Relaxed structures: Mg4VN4

In Mg4VN4, the spins of the V atoms were started parallel, alternating in sign from one plane of V to the next, or absent. Indices refer to the conventional cell of the ordered crystal (P-43m). The atoms, the lattice and the sizes of the moments relaxed in each state.

Mg4VN4 (P-43m), spins ferromagnetic, relaxed in PBEsol (VASP):
{"group": "P-43m", "cell": {"a": 4.777}, "sites": [["Mg", "1a", 0, 0, 0], ["Mg", "3d", 0, 0, 0.5], ["N", "4e", 0.2591, 0.2591, 0.2591], ["V", "1b", 0.5, 0.5, 0.5]]}

Mg4VN4 (P-43m), spins ferromagnetic, relaxed in LAK (VASP):
{"group": "P-43m", "cell": {"a": 4.798}, "sites": [["Mg", "1a", 0, 0, 0], ["Mg", "3d", 0, 0, 0.5], ["N", "4e", 0.2545, 0.2545, 0.2545], ["V", "1b", 0.5, 0.5, 0.5]]}

Mg4VN4 (started in P-43m), spins alternating (001) planes, relaxed in PBEsol (VASP):
{"group": "P-42m", "cell": {"a": 4.775, "c": 4.779}, "sites": [["Mg", "1a", 0, 0, 0], ["Mg", "1c", 0, 0, 0.5], ["Mg", "2e", 0, 0.5, 0], ["N", "4n", 0.2592, 0.2592, 0.7409], ["V", "1b", 0.5, 0.5, 0.5]]}

Mg4VN4 (started in P-43m), spins alternating (110) planes, relaxed in PBEsol (VASP):
{"group": "P-42m", "cell": {"a": 4.774, "c": 4.78}, "sites": [["Mg", "1a", 0, 0, 0], ["Mg", "1c", 0, 0, 0.5], ["Mg", "2e", 0, 0.5, 0], ["N", "4n", 0.2593, 0.2593, 0.741], ["V", "1b", 0.5, 0.5, 0.5]]}

Mg4VN4 (P-43m), spins alternating (111) planes, relaxed in PBEsol (VASP):
{"group": "P-43m", "cell": {"a": 4.776}, "sites": [["Mg", "1a", 0, 0, 0], ["Mg", "3d", 0, 0, 0.5], ["N", "4e", 0.2593, 0.2593, 0.7407], ["V", "1b", 0.5, 0.5, 0.5]]}

Mg4VN4 (P-43m), no spin, relaxed in PBEsol (VASP):
{"group": "P-43m", "cell": {"a": 4.77}, "sites": [["Mg", "1a", 0, 0, 0], ["Mg", "3d", 0, 0, 0.5], ["N", "4e", 0.2616, 0.2616, 0.2616], ["V", "1b", 0.5, 0.5, 0.5]]}

Mg4VN4 (P-43m), no spin, relaxed in LAK (VASP):
{"group": "P-43m", "cell": {"a": 4.787}, "sites": [["Mg", "1a", 0, 0, 0], ["Mg", "3d", 0, 0, 0.5], ["N", "4e", 0.2565, 0.2565, 0.2565], ["V", "1b", 0.5, 0.5, 0.5]]}
